Relaxed structures from a DFT study of Mg in place of Al at the 180° domain wall on (11-20) in wurtzite AlN

They can include metastable forms and reference structures, such as a clean host or a free molecule. Learned potentials proposed many of the starting structures, and made any amorphous part.

The defect with the wall at one place (Al119MgN120, charge -1), relaxed in r2SCAN+rVV10:
240
Lattice="9.9454 0 0 0 10.7515 0 -0.0003 2.6871 23.3518" pbc="T T T"
N 2.798 2.967 0.821
Al 4.713 2.979 0.822
N 7.769 2.968 0.822
Al 9.684 2.98 0.826
N 0.312 4.743 0.82
Al 2.226 4.73 0.821
N 5.283 4.743 0.818
Al 7.198 4.731 0.821
N 2.798 8.342 0.819
N 7.77 8.343 0.819
Al 4.713 8.355 0.821
Al 9.685 8.355 0.822
N 0.312 10.118 0.821
Al 2.226 10.106 0.822
N 5.284 10.118 0.819
Al 7.199 10.107 0.821
N 2.808 0.275 2.35
Al 4.699 0.273 2.344
N 7.781 0.275 2.35
Al 9.672 0.273 2.345
Al 2.212 2.061 2.345
Al 7.185 2.061 2.345
Al 4.699 5.649 2.343
Al 9.671 5.649 2.343
N 2.808 5.651 2.349
N 7.78 5.652 2.349
N 0.322 7.435 2.349
Al 2.212 7.437 2.344
N 5.294 7.435 2.349
Al 7.185 7.437 2.344
N 0.322 2.059 2.352
N 5.294 2.059 2.351
N 2.803 2.958 3.899
Al 4.701 2.96 3.9
N 7.776 2.958 3.899
Al 9.674 2.96 3.9
Al 2.215 4.75 3.898
N 0.317 4.752 3.895
N 5.29 4.752 3.897
Al 7.187 4.75 3.898
N 2.803 8.334 3.897
Al 4.701 8.336 3.899
N 7.776 8.334 3.898
Al 9.674 8.336 3.898
N 0.317 10.128 3.898
Al 2.215 10.125 3.899
N 5.29 10.127 3.898
Al 7.187 10.126 3.899
N 0.322 2.058 5.446
N 5.295 2.058 5.447
N 2.809 5.651 5.444
N 7.781 5.651 5.445
N 0.322 7.435 5.445
N 5.295 7.435 5.447
N 2.808 11.026 5.447
N 7.78 11.027 5.447
Al 2.212 2.06 5.454
Al 7.185 2.061 5.455
Al 4.699 5.649 5.453
Al 9.672 5.649 5.45
Al 2.213 7.436 5.454
Al 7.185 7.437 5.454
Al 4.699 11.024 5.455
Al 9.671 11.025 5.454
N 2.799 2.965 6.977
Al 4.713 2.978 6.978
N 7.77 2.968 6.978
Al 9.685 2.979 6.976
N 0.315 4.741 6.967
Al 2.229 4.729 6.973
N 5.283 4.742 6.975
Al 7.198 4.731 6.976
N 2.798 8.342 6.977
N 7.77 8.344 6.976
Al 4.713 8.354 6.978
Al 9.684 8.355 6.975
N 0.312 10.118 6.975
Al 2.227 10.106 6.976
N 5.284 10.118 6.978
Al 7.199 10.107 6.978
Al 2.899 2.042 8.619
Al 7.873 2.043 8.62
N 4.814 2.054 8.608
N 9.788 2.052 8.602
Al 0.415 5.668 8.606
N 2.33 5.654 8.601
Al 5.384 5.666 8.618
N 7.297 5.656 8.604
Al 2.899 7.418 8.619
N 4.814 7.431 8.607
Al 7.872 7.418 8.618
N 9.787 7.431 8.601
Al 0.413 11.041 8.617
N 2.329 11.029 8.607
Al 5.386 11.042 8.62
N 7.3 11.031 8.608
Al 0.421 2.963 10.138
N 2.313 2.962 10.137
Al 5.397 2.962 10.142
N 7.288 2.963 10.139
Al 2.908 4.749 10.14
N 4.798 4.745 10.133
N 9.774 4.747 10.107
Al 7.887 4.751 10.139
Al 0.423 8.331 10.141
N 2.314 8.337 10.137
Al 5.397 8.334 10.143
N 7.287 8.338 10.136
Al 2.911 10.121 10.14
N 4.802 10.12 10.138
Al 7.884 10.122 10.141
N 9.774 10.116 10.131
N 9.778 2.044 11.67
Al 2.903 2.062 11.697
N 4.801 2.06 11.685
Al 7.883 2.06 11.698
Al 0.412 5.632 11.689
N 2.318 5.643 11.684
Al 5.391 5.647 11.693
N 7.279 5.651 11.677
Al 2.898 7.434 11.702
N 4.797 7.44 11.689
Al 7.881 7.435 11.699
N 9.778 7.439 11.686
Al 0.422 11.02 11.687
N 2.321 11.019 11.685
Al 5.391 11.022 11.697
N 7.287 11.02 11.686
N 9.731 4.683 13.129
N 7.278 2.942 13.244
Al 0.409 2.958 13.23
N 2.317 2.953 13.241
Al 5.389 2.953 13.246
N 4.819 4.741 13.23
Al 7.881 4.742 13.234
N 2.317 8.338 13.243
Al 5.39 8.337 13.245
N 7.278 8.34 13.232
Al 2.9 10.125 13.247
N 4.799 10.131 13.243
Al 7.881 10.124 13.244
N 9.776 10.147 13.23
Al 2.912 4.753 13.254
Al 0.41 8.345 13.256
Al 2.895 2.065 14.799
N 4.795 2.06 14.799
Al 7.879 2.062 14.799
N 9.775 2.062 14.799
Mg 0.396 5.643 14.799
N 2.441 5.644 14.799
Al 5.378 5.645 14.799
N 7.292 5.644 14.799
Al 2.912 7.428 14.799
N 4.819 7.454 14.799
Al 7.881 7.451 14.799
N 9.731 7.567 14.799
Al 0.412 11.023 14.799
N 2.312 11.021 14.799
Al 5.39 11.022 14.799
N 7.288 11.017 14.799
Al 2.912 4.753 16.343
Al 0.41 8.345 16.341
Al 2.9 10.125 16.35
N 7.277 2.942 16.354
Al 0.409 2.958 16.367
N 2.317 2.953 16.357
Al 5.389 2.953 16.352
N 4.819 4.741 16.368
Al 7.88 4.742 16.363
N 2.317 8.338 16.355
Al 5.39 8.337 16.352
N 7.277 8.34 16.366
N 4.799 10.131 16.355
Al 7.881 10.124 16.353
N 9.776 10.147 16.368
N 9.73 4.684 16.469
Al 2.902 2.063 17.903
Al 7.882 2.061 17.901
Al 0.411 5.631 17.911
N 2.318 5.644 17.912
Al 5.39 5.646 17.906
N 7.278 5.652 17.92
Al 2.897 7.435 17.898
N 4.796 7.439 17.908
Al 7.879 7.436 17.901
N 9.777 7.438 17.911
Al 0.421 11.019 17.913
N 2.32 11.02 17.912
Al 5.39 11.021 17.903
N 7.286 11.02 17.911
N 4.8 12.81 17.912
N 9.777 12.794 17.927
Al 5.393 8.332 19.45
Al 0.417 2.961 19.455
N 2.317 2.957 19.463
Al 5.393 2.96 19.451
N 7.291 2.958 19.461
N 4.801 4.749 19.467
Al 2.904 4.75 19.452
Al 7.884 4.752 19.453
N 9.778 4.752 19.492
Al 0.42 8.329 19.452
N 2.318 8.332 19.463
N 7.29 8.333 19.464
Al 2.907 10.122 19.453
N 4.805 10.124 19.462
Al 7.88 10.123 19.452
N 9.777 10.12 19.469
Al 0.427 5.649 21.022
Al 5.397 5.647 21.01
N 7.287 5.65 21.015
N 2.317 5.65 21.016
Al 2.912 7.435 21.009
N 4.802 7.434 21.011
Al 7.884 7.434 21.009
N 9.774 7.434 21.016
Al 0.425 11.023 21.011
N 2.316 11.025 21.011
Al 5.398 11.024 21.008
N 7.288 11.026 21.01
Al 2.911 12.811 21.008
N 4.802 12.809 21.01
Al 7.885 12.812 21.008
N 9.775 12.808 21.016
Al 0.413 2.978 22.533
N 2.329 2.965 22.542
Al 5.386 2.978 22.531
N 7.301 2.966 22.541
Al 2.9 4.729 22.533
N 4.815 4.741 22.544
Al 7.873 4.73 22.533
N 2.329 8.342 22.542
N 7.3 8.343 22.542
Al 0.413 8.355 22.532
Al 5.386 8.354 22.53
Al 2.9 10.105 22.531
N 4.815 10.118 22.541
Al 7.872 10.106 22.531
N 9.787 10.118 22.544
N 9.788 4.741 22.552

The defect with the wall at one place (Al119MgN120, charge -1), relaxed in r2SCAN+rVV10:
240
Lattice="9.9454 0 0 0 10.7515 0 -0.0003 2.6871 23.3518" pbc="T T T"
N 2.8 2.968 0.813
Al 4.714 2.979 0.826
N 7.771 2.966 0.812
Al 9.688 2.978 0.823
N 0.312 4.74 0.808
Al 2.227 4.732 0.826
N 5.286 4.742 0.814
Al 7.201 4.73 0.825
N 2.803 8.344 0.809
N 7.77 8.343 0.807
Al 4.716 8.354 0.824
Al 9.685 8.356 0.812
N 0.312 10.119 0.807
Al 2.228 10.106 0.824
N 5.286 10.119 0.813
Al 7.201 10.106 0.825
N 2.813 0.275 2.342
Al 4.703 0.271 2.349
N 7.785 0.274 2.343
N 0.326 2.053 2.337
Al 2.216 2.059 2.347
N 5.298 2.057 2.344
Al 7.189 2.058 2.346
N 7.787 5.65 2.343
N 2.812 5.652 2.345
Al 4.703 5.65 2.348
Al 9.679 5.651 2.343
N 0.326 7.436 2.313
Al 2.213 7.44 2.345
N 5.302 7.433 2.339
Al 7.192 7.437 2.346
Al 9.676 11.019 2.347
N 2.813 2.957 3.892
Al 4.709 2.959 3.903
N 7.779 2.956 3.891
Al 9.678 2.957 3.893
N 0.322 4.732 3.876
Al 2.217 4.748 3.904
N 5.299 4.748 3.891
Al 7.197 4.751 3.903
N 2.821 8.34 3.883
Al 4.709 8.335 3.899
N 7.782 8.332 3.89
Al 9.688 8.32 3.895
N 0.322 10.128 3.892
Al 2.22 10.124 3.905
N 5.303 10.128 3.894
Al 7.202 10.123 3.908
N 0.369 7.372 5.335
N 0.324 2.083 5.436
N 5.301 2.068 5.449
N 2.822 5.631 5.45
N 7.783 5.641 5.446
Al 9.691 5.646 5.436
Al 2.219 7.431 5.44
N 5.281 7.43 5.436
N 2.822 11.028 5.438
N 7.783 11.026 5.449
Al 2.219 2.061 5.45
Al 7.2 2.062 5.453
Al 4.71 5.642 5.452
Al 7.188 7.442 5.46
Al 4.71 11.025 5.451
Al 9.69 11.033 5.462
N 2.812 2.954 7.005
Al 4.71 2.959 7.005
N 7.787 2.957 7.005
Al 9.688 2.96 7.005
N 5.305 4.748 7.005
N 0.324 4.751 7.005
Al 2.221 4.75 7.005
Al 7.205 4.754 7.005
N 2.808 8.333 7.005
Al 4.722 8.334 7.005
N 7.658 8.333 7.005
Mg 9.703 8.331 7.005
Al 2.22 10.139 7.005
N 5.281 10.143 7.005
Al 7.188 10.117 7.005
N 0.369 10.255 7.005
Al 7.188 7.441 8.549
Al 9.69 11.033 8.547
N 0.324 2.084 8.574
Al 2.219 2.061 8.559
N 5.301 2.068 8.56
Al 7.2 2.062 8.556
N 2.822 5.63 8.56
Al 4.71 5.642 8.557
N 7.783 5.641 8.563
Al 9.691 5.646 8.573
Al 2.219 7.43 8.568
N 5.281 7.429 8.573
N 2.822 11.028 8.571
Al 4.71 11.025 8.558
N 7.783 11.026 8.56
N 0.369 7.372 8.675
N 2.814 2.957 10.117
Al 4.71 2.958 10.109
N 7.78 2.957 10.117
Al 9.679 2.956 10.119
N 0.323 4.731 10.133
Al 2.218 4.749 10.107
N 5.3 4.747 10.118
Al 7.198 4.751 10.108
N 2.822 8.34 10.126
Al 4.71 8.334 10.112
N 7.782 8.332 10.118
Al 9.689 8.319 10.116
N 0.323 10.127 10.117
Al 2.221 10.124 10.106
N 5.304 10.127 10.114
Al 7.203 10.123 10.104
N 0.323 2.057 11.675
Al 2.22 2.06 11.658
N 5.295 2.061 11.668
Al 7.193 2.059 11.658
N 2.808 5.647 11.667
Al 4.706 5.648 11.657
N 7.783 5.645 11.669
Al 9.683 5.65 11.661
N 0.321 7.44 11.698
Al 2.216 7.441 11.659
N 5.298 7.438 11.673
Al 7.196 7.439 11.658
N 2.81 11.021 11.669
Al 4.707 11.02 11.655
N 7.782 11.02 11.669
Al 9.68 11.017 11.658
N 2.811 2.963 13.216
Al 4.701 2.961 13.214
N 7.784 2.962 13.216
Al 9.675 2.96 13.216
N 0.325 4.745 13.222
Al 2.215 4.749 13.213
N 5.298 4.746 13.216
Al 7.189 4.748 13.214
N 2.813 8.338 13.221
Al 4.702 8.336 13.216
N 7.782 8.339 13.222
Al 9.673 8.337 13.227
N 0.325 10.122 13.222
Al 2.216 10.123 13.215
N 5.298 10.122 13.216
Al 7.188 10.123 13.214
Al 2.227 2.043 14.737
Al 7.2 2.042 14.737
N 0.312 2.055 14.75
N 5.285 2.055 14.747
N 2.799 5.655 14.747
Al 4.714 5.666 14.736
N 7.771 5.654 14.748
Al 9.687 5.667 14.739
Al 2.227 7.418 14.739
N 5.285 7.429 14.75
Al 7.199 7.417 14.739
N 2.799 11.031 14.748
Al 4.714 11.042 14.736
N 7.771 11.03 14.748
Al 9.686 11.043 14.738
N 0.312 7.429 14.758
Al 0.415 2.979 16.38
N 2.33 2.967 16.377
Al 5.387 2.979 16.378
N 7.302 2.966 16.377
Al 2.901 4.731 16.378
N 4.816 4.742 16.377
Al 7.873 4.73 16.379
N 9.788 4.742 16.379
N 2.331 8.344 16.379
N 7.302 8.342 16.378
Al 0.416 8.355 16.384
Al 5.387 8.354 16.38
Al 2.902 10.107 16.379
N 4.817 10.118 16.376
Al 7.874 10.106 16.379
N 9.788 10.118 16.377
Al 2.915 2.061 17.901
Al 7.887 2.061 17.901
Al 0.428 5.649 17.902
Al 5.401 5.648 17.902
N 2.319 5.651 17.907
N 7.292 5.65 17.907
Al 2.915 7.437 17.903
N 4.806 7.434 17.908
Al 7.887 7.436 17.902
N 9.778 7.434 17.91
Al 0.429 11.025 17.901
N 2.32 11.027 17.907
Al 5.401 11.024 17.901
N 7.292 11.026 17.906
N 4.806 12.81 17.907
N 9.778 12.81 17.907
Al 0.426 2.96 19.456
N 2.324 2.958 19.455
Al 5.399 2.959 19.457
N 7.297 2.958 19.455
Al 2.913 4.75 19.457
Al 7.885 4.749 19.457
N 4.81 4.751 19.456
N 9.783 4.752 19.456
Al 0.426 8.336 19.458
N 2.324 8.334 19.457
Al 5.399 8.335 19.457
N 7.296 8.333 19.456
Al 2.913 10.126 19.456
N 4.81 10.127 19.454
Al 7.885 10.125 19.455
N 9.783 10.127 19.453
Al 0.428 5.649 21.012
Al 5.401 5.648 21.012
N 7.292 5.65 21.004
N 2.319 5.651 21.005
Al 2.914 7.437 21.013
N 4.805 7.434 21.005
Al 7.888 7.436 21.012
N 9.778 7.434 21.004
Al 0.428 11.025 21.008
N 2.319 11.027 21.003
Al 5.401 11.024 21.011
N 7.291 11.027 21.001
Al 2.915 12.812 21.012
N 4.805 12.81 21.004
Al 7.887 12.812 21.012
N 9.778 12.81 21.003
Al 0.415 2.979 22.533
N 2.33 2.968 22.534
Al 5.387 2.978 22.535
N 7.302 2.966 22.534
Al 2.901 4.731 22.535
N 4.816 4.742 22.536
Al 7.873 4.729 22.534
N 9.787 4.742 22.533
N 2.33 8.343 22.535
N 7.301 8.341 22.535
Al 0.414 8.355 22.534
Al 5.387 8.353 22.536
Al 2.902 10.107 22.534
N 4.817 10.117 22.533
Al 7.871 10.105 22.531
N 9.785 10.117 22.525

The defect with the wall at one place (Al119MgN120, charge -1), relaxed in r2SCAN+rVV10:
240
Lattice="9.9454 0 0 0 10.7515 0 -0.0003 2.6871 23.3518" pbc="T T T"
N 2.796 2.966 0.815
Al 4.711 2.978 0.822
N 7.768 2.967 0.815
Al 9.683 2.979 0.821
N 0.31 4.742 0.815
Al 2.225 4.73 0.822
N 5.282 4.742 0.816
Al 7.197 4.73 0.822
N 2.796 8.342 0.816
N 7.768 8.342 0.816
Al 4.711 8.354 0.822
Al 9.683 8.355 0.823
N 0.31 10.118 0.812
Al 2.224 10.105 0.82
N 5.282 10.118 0.814
Al 7.197 10.106 0.821
N 2.807 0.275 2.343
Al 4.698 0.272 2.343
N 7.779 0.275 2.344
Al 9.67 0.273 2.34
N 0.32 2.059 2.344
Al 2.211 2.06 2.343
N 5.293 2.058 2.346
Al 7.184 2.061 2.344
Al 4.698 5.648 2.345
Al 9.67 5.649 2.344
N 2.807 5.65 2.345
N 7.779 5.65 2.346
N 0.321 7.434 2.345
Al 2.211 7.436 2.344
N 5.293 7.434 2.346
Al 7.184 7.436 2.346
N 2.803 2.957 3.893
Al 4.7 2.959 3.901
N 7.775 2.958 3.894
Al 9.673 2.96 3.898
Al 2.213 4.749 3.899
Al 7.187 4.75 3.901
N 0.316 4.752 3.893
N 5.289 4.751 3.895
N 2.803 8.332 3.894
Al 4.701 8.334 3.901
N 7.775 8.333 3.895
Al 9.673 8.335 3.899
N 0.316 10.126 3.885
Al 2.213 10.125 3.897
N 5.29 10.126 3.892
Al 7.187 10.125 3.899
N 0.321 2.058 5.438
N 5.294 2.058 5.444
N 2.809 5.649 5.442
N 7.78 5.65 5.446
N 0.32 7.433 5.441
N 5.295 7.433 5.444
N 2.811 11.026 5.437
N 7.78 11.026 5.441
Al 9.672 11.023 5.444
Al 2.211 2.058 5.452
Al 7.186 2.061 5.456
Al 4.699 5.647 5.455
Al 9.671 5.647 5.455
Al 2.21 7.435 5.454
Al 7.186 7.438 5.458
Al 4.699 11.024 5.452
N 0.322 10.118 6.947
N 2.795 2.962 6.973
Al 4.708 2.974 6.98
N 7.772 2.967 6.974
Al 9.688 2.973 6.977
N 0.316 4.735 6.967
Al 2.229 4.726 6.974
N 5.282 4.739 6.976
Al 7.198 4.728 6.979
N 2.798 8.34 6.973
N 7.77 8.346 6.977
Al 4.711 8.353 6.978
Al 9.687 8.358 6.978
Al 2.229 10.106 6.972
N 5.28 10.116 6.97
Al 7.197 10.11 6.978
Al 2.888 2.038 8.622
Al 7.875 2.041 8.621
N 4.803 2.055 8.609
N 9.791 2.054 8.604
N 2.333 5.649 8.602
Al 0.417 5.661 8.608
Al 5.382 5.665 8.619
N 7.295 5.654 8.606
Al 2.895 7.417 8.618
N 4.81 7.426 8.604
Al 7.878 7.416 8.619
N 9.79 7.409 8.588
Al 0.406 11.027 8.608
N 2.331 11.024 8.601
Al 5.38 11.043 8.615
N 7.282 11.04 8.599
N 9.727 10.055 10.021
N 2.315 2.964 10.141
Al 5.396 2.963 10.138
N 7.277 2.968 10.13
Al 2.907 4.745 10.141
Al 7.887 4.746 10.138
N 4.798 4.75 10.142
N 9.775 4.766 10.127
Al 0.415 8.335 10.122
N 2.315 8.331 10.138
Al 5.396 8.331 10.138
N 7.277 8.322 10.141
Al 2.918 10.125 10.147
N 4.817 10.112 10.128
Al 7.884 10.116 10.126
Al 0.415 2.97 10.15
Al 2.914 2.051 11.696
N 4.821 2.078 11.694
Al 7.882 2.074 11.697
N 9.732 2.191 11.694
Al 0.414 5.647 11.696
N 2.314 5.643 11.694
Al 5.392 5.646 11.697
N 7.29 5.64 11.694
Al 2.897 7.439 11.696
N 4.797 7.435 11.694
Al 7.881 7.437 11.696
N 9.777 7.438 11.693
Mg 0.397 11.017 11.694
N 2.443 11.018 11.693
Al 5.38 11.021 11.697
N 7.293 11.019 11.694
Al 0.41 2.968 13.236
Al 5.39 2.96 13.248
Al 2.901 4.748 13.245
Al 7.882 4.748 13.248
Al 5.39 8.328 13.247
N 7.278 8.317 13.25
Al 2.912 10.128 13.238
N 2.318 2.961 13.25
N 7.278 2.964 13.261
N 4.8 4.754 13.25
N 9.777 4.77 13.264
Al 0.41 8.333 13.262
N 2.317 8.328 13.253
N 4.819 10.116 13.264
Al 7.881 10.117 13.258
N 9.731 10.059 13.364
Al 2.898 2.058 14.793
N 4.796 2.062 14.804
Al 7.88 2.059 14.796
N 9.777 2.062 14.806
Al 0.422 5.643 14.808
N 2.32 5.643 14.807
Al 5.391 5.645 14.799
N 7.286 5.644 14.807
Al 2.902 7.438 14.798
N 4.8 7.434 14.808
Al 7.883 7.435 14.797
N 9.777 7.418 14.822
Al 0.411 11.006 14.805
N 2.318 11.019 14.808
Al 5.391 11.021 14.802
N 7.279 11.027 14.816
Al 0.419 2.952 16.349
Al 5.392 2.955 16.347
Al 2.907 4.746 16.349
Al 7.879 4.747 16.349
Al 5.393 8.334 16.348
Al 2.903 10.126 16.349
N 2.317 2.956 16.358
N 7.29 2.957 16.358
N 4.804 4.747 16.357
N 9.777 4.743 16.364
Al 0.416 8.336 16.352
N 2.316 8.333 16.358
N 7.291 8.334 16.356
N 4.801 10.124 16.362
Al 7.883 10.128 16.35
N 9.778 10.126 16.387
Al 2.907 2.061 17.901
N 4.805 2.061 17.908
Al 7.88 2.061 17.902
N 9.777 2.061 17.913
Al 0.42 5.644 17.903
N 2.319 5.645 17.908
Al 5.394 5.645 17.901
N 7.291 5.646 17.908
Al 2.907 7.438 17.901
N 4.805 7.436 17.908
Al 7.881 7.438 17.901
N 9.778 7.435 17.913
Al 0.422 11.022 17.914
N 2.32 11.022 17.913
Al 5.393 11.02 17.903
N 7.289 11.021 17.912
Al 0.422 2.959 19.453
N 2.32 2.957 19.46
Al 5.395 2.958 19.451
N 7.292 2.957 19.46
Al 2.909 4.749 19.452
N 4.806 4.75 19.459
Al 7.881 4.749 19.451
N 9.779 4.75 19.462
Al 0.422 8.334 19.454
N 2.32 8.332 19.46
Al 5.395 8.333 19.451
N 7.293 8.333 19.459
Al 2.909 10.124 19.454
N 4.806 10.125 19.462
Al 7.882 10.125 19.454
N 9.779 10.125 19.47
Al 0.425 5.648 21.01
N 2.316 5.649 21.007
Al 5.398 5.648 21.009
N 7.289 5.649 21.007
Al 2.912 7.435 21.009
N 4.803 7.433 21.008
Al 7.885 7.435 21.009
N 9.775 7.433 21.009
Al 0.426 11.024 21.014
N 2.317 11.025 21.01
Al 5.398 11.023 21.01
N 7.289 11.025 21.009
Al 2.912 12.811 21.009
N 4.803 12.809 21.007
Al 7.885 12.811 21.009
N 9.775 12.809 21.009
Al 0.412 2.979 22.531
N 2.328 2.966 22.537
Al 5.385 2.978 22.531
N 7.3 2.966 22.538
Al 2.899 4.729 22.531
N 4.814 4.742 22.538
Al 7.871 4.729 22.531
N 9.786 4.742 22.538
N 2.327 8.341 22.538
N 7.3 8.341 22.538
Al 0.412 8.354 22.532
Al 5.385 8.353 22.532
Al 2.899 10.105 22.532
N 4.814 10.117 22.539
Al 7.871 10.105 22.533
N 9.786 10.117 22.541

The defect with the wall at one place (Al119MgN120, charge -1), relaxed in r2SCAN+rVV10:
240
Lattice="9.9454 0 0 0 10.7515 0 -0.0003 2.6871 23.3518" pbc="T T T"
N 2.794 2.966 0.815
Al 4.709 2.979 0.821
N 7.766 2.967 0.814
Al 9.681 2.979 0.821
N 0.308 4.742 0.815
Al 2.223 4.73 0.822
N 5.28 4.743 0.815
Al 7.195 4.73 0.821
N 2.794 8.342 0.816
N 7.766 8.342 0.816
Al 4.709 8.354 0.822
Al 9.681 8.355 0.823
N 0.308 10.118 0.813
Al 2.223 10.105 0.821
N 5.28 10.118 0.813
Al 7.195 10.106 0.82
N 2.804 0.275 2.344
Al 4.694 0.273 2.342
N 7.776 0.275 2.343
Al 9.667 0.273 2.339
N 0.318 2.059 2.344
Al 2.208 2.06 2.343
N 5.29 2.059 2.345
Al 7.181 2.061 2.343
N 2.804 5.65 2.346
Al 4.695 5.649 2.344
Al 9.668 5.649 2.343
N 7.777 5.65 2.345
N 0.318 7.434 2.345
Al 2.208 7.436 2.344
N 5.291 7.434 2.346
Al 7.181 7.436 2.344
N 2.799 2.958 3.893
Al 4.697 2.958 3.901
N 7.772 2.959 3.892
Al 9.67 2.959 3.9
Al 2.211 4.75 3.901
N 0.313 4.751 3.892
N 5.286 4.751 3.894
Al 7.184 4.751 3.901
N 2.8 8.333 3.893
Al 4.698 8.334 3.901
N 7.772 8.334 3.894
Al 9.671 8.335 3.901
N 0.314 10.126 3.885
Al 2.211 10.125 3.899
N 5.286 10.126 3.89
Al 7.183 10.126 3.898
N 0.312 2.063 5.441
Al 2.209 2.06 5.449
N 5.285 2.063 5.445
Al 7.184 2.062 5.449
N 2.8 5.645 5.446
N 7.773 5.647 5.445
Al 9.671 5.646 5.448
N 0.313 7.438 5.444
Al 2.21 7.438 5.45
N 5.288 7.438 5.445
N 2.801 11.022 5.441
Al 4.697 11.022 5.446
N 7.771 11.023 5.438
Al 9.67 11.022 5.439
Al 4.698 5.646 5.45
Al 7.186 7.44 5.452
N 2.801 2.958 6.994
Al 4.69 2.959 7.007
N 7.776 2.965 6.991
Al 9.668 2.955 7.008
N 0.318 4.741 6.988
Al 2.208 4.743 7.007
N 5.291 4.745 6.994
Al 7.181 4.748 7.005
N 2.806 8.337 6.992
Al 4.695 8.337 7.005
N 7.779 8.339 6.997
Al 9.672 8.34 7.011
N 0.32 10.125 6.97
Al 2.209 10.124 7.006
N 5.29 10.12 6.986
Al 7.179 10.127 7.003
Al 2.22 2.034 8.534
Al 7.188 2.049 8.527
N 0.307 2.052 8.526
N 5.273 2.06 8.527
N 2.8 5.647 8.524
Al 4.711 5.664 8.528
N 7.767 5.654 8.524
Al 9.685 5.667 8.518
N 0.325 7.413 8.51
Al 2.23 7.413 8.526
N 5.28 7.427 8.523
Al 7.196 7.418 8.531
N 2.805 11.025 8.523
Al 4.719 11.04 8.526
N 7.743 11.042 8.513
Al 9.669 11.031 8.513
N 9.794 4.764 10.146
N 9.749 10.046 10.05
N 4.836 10.112 10.145
Al 0.406 2.989 10.176
N 2.331 2.966 10.159
Al 5.382 2.984 10.17
N 7.287 2.976 10.152
Al 2.894 4.728 10.17
N 4.81 4.749 10.163
Al 7.88 4.73 10.168
Al 0.412 8.347 10.155
N 2.337 8.332 10.155
Al 5.382 8.349 10.17
N 7.286 8.327 10.166
Al 2.909 10.105 10.176
Al 7.88 10.095 10.157
Al 2.919 2.047 11.691
N 4.819 2.073 11.697
Al 7.888 2.071 11.69
N 9.732 2.186 11.697
Al 0.421 5.649 11.694
N 2.314 5.646 11.698
Al 5.399 5.649 11.693
N 7.291 5.645 11.697
Al 2.905 7.436 11.693
N 4.797 7.431 11.699
Al 7.888 7.435 11.693
N 9.778 7.432 11.697
Mg 0.406 11.022 11.689
N 2.441 11.02 11.697
Al 5.389 11.023 11.691
N 7.295 11.023 11.696
Al 0.414 2.967 13.238
N 2.321 2.959 13.249
Al 2.905 4.747 13.248
Al 2.916 10.127 13.24
Al 5.394 2.96 13.25
N 7.281 2.962 13.26
Al 7.885 4.747 13.251
N 4.803 4.755 13.25
N 9.78 4.769 13.264
Al 0.414 8.334 13.265
N 2.321 8.326 13.253
Al 5.395 8.329 13.25
N 7.283 8.317 13.25
N 4.823 10.117 13.262
Al 7.885 10.117 13.26
N 9.735 10.059 13.363
Al 2.9 2.058 14.793
N 4.799 2.062 14.805
Al 7.882 2.059 14.795
N 9.779 2.061 14.807
Al 0.424 5.642 14.808
N 2.323 5.643 14.808
Al 5.393 5.645 14.799
N 7.289 5.644 14.807
Al 2.905 7.437 14.798
N 4.803 7.434 14.808
Al 7.885 7.435 14.797
N 9.78 7.418 14.823
Al 0.413 11.006 14.805
N 2.32 11.018 14.809
Al 5.393 11.02 14.801
N 7.281 11.026 14.816
Al 0.421 2.951 16.349
Al 5.394 2.954 16.347
Al 7.881 4.747 16.349
Al 5.395 8.334 16.349
N 2.319 2.956 16.358
N 7.291 2.957 16.358
Al 2.909 4.746 16.35
N 4.806 4.747 16.357
N 9.778 4.743 16.364
Al 0.418 8.335 16.353
N 2.318 8.332 16.359
N 7.293 8.334 16.356
Al 2.905 10.126 16.35
N 4.803 10.123 16.362
Al 7.885 10.128 16.35
N 9.779 10.126 16.387
Al 2.908 2.061 17.902
N 4.806 2.061 17.908
Al 7.881 2.06 17.902
N 9.778 2.061 17.913
Al 0.421 5.644 17.904
N 2.32 5.645 17.908
Al 5.395 5.644 17.901
N 7.292 5.646 17.908
Al 2.908 7.437 17.901
N 4.806 7.436 17.908
Al 7.882 7.438 17.901
N 9.779 7.434 17.913
Al 0.423 11.021 17.914
N 2.321 11.022 17.913
Al 5.394 11.02 17.903
N 7.29 11.021 17.912
Al 0.422 2.958 19.453
N 2.321 2.957 19.46
Al 5.395 2.957 19.451
N 7.293 2.957 19.46
Al 2.909 4.749 19.452
N 4.807 4.75 19.459
Al 7.882 4.749 19.452
N 9.779 4.75 19.462
Al 0.422 8.334 19.454
N 2.32 8.332 19.46
Al 5.395 8.333 19.452
N 7.293 8.332 19.459
Al 2.91 10.124 19.454
N 4.807 10.125 19.462
Al 7.882 10.125 19.454
N 9.779 10.125 19.47
Al 0.425 5.648 21.01
N 2.316 5.649 21.007
Al 5.398 5.648 21.009
N 7.288 5.649 21.007
Al 2.912 7.435 21.009
N 4.802 7.433 21.007
Al 7.884 7.435 21.009
N 9.775 7.433 21.01
Al 0.426 11.024 21.014
N 2.316 11.025 21.01
Al 5.398 11.023 21.01
N 7.288 11.025 21.009
Al 2.912 12.81 21.009
N 4.802 12.809 21.007
Al 7.884 12.811 21.009
N 9.775 12.809 21.009
Al 0.411 2.979 22.531
N 2.326 2.966 22.538
Al 5.383 2.978 22.53
N 7.298 2.966 22.537
Al 2.898 4.729 22.531
N 4.812 4.742 22.538
Al 7.87 4.729 22.531
N 9.785 4.742 22.538
N 2.326 8.341 22.538
N 7.299 8.341 22.538
Al 0.411 8.354 22.532
Al 5.384 8.354 22.531
Al 2.898 10.104 22.532
N 4.813 10.117 22.539
Al 7.87 10.105 22.532
N 9.785 10.117 22.541
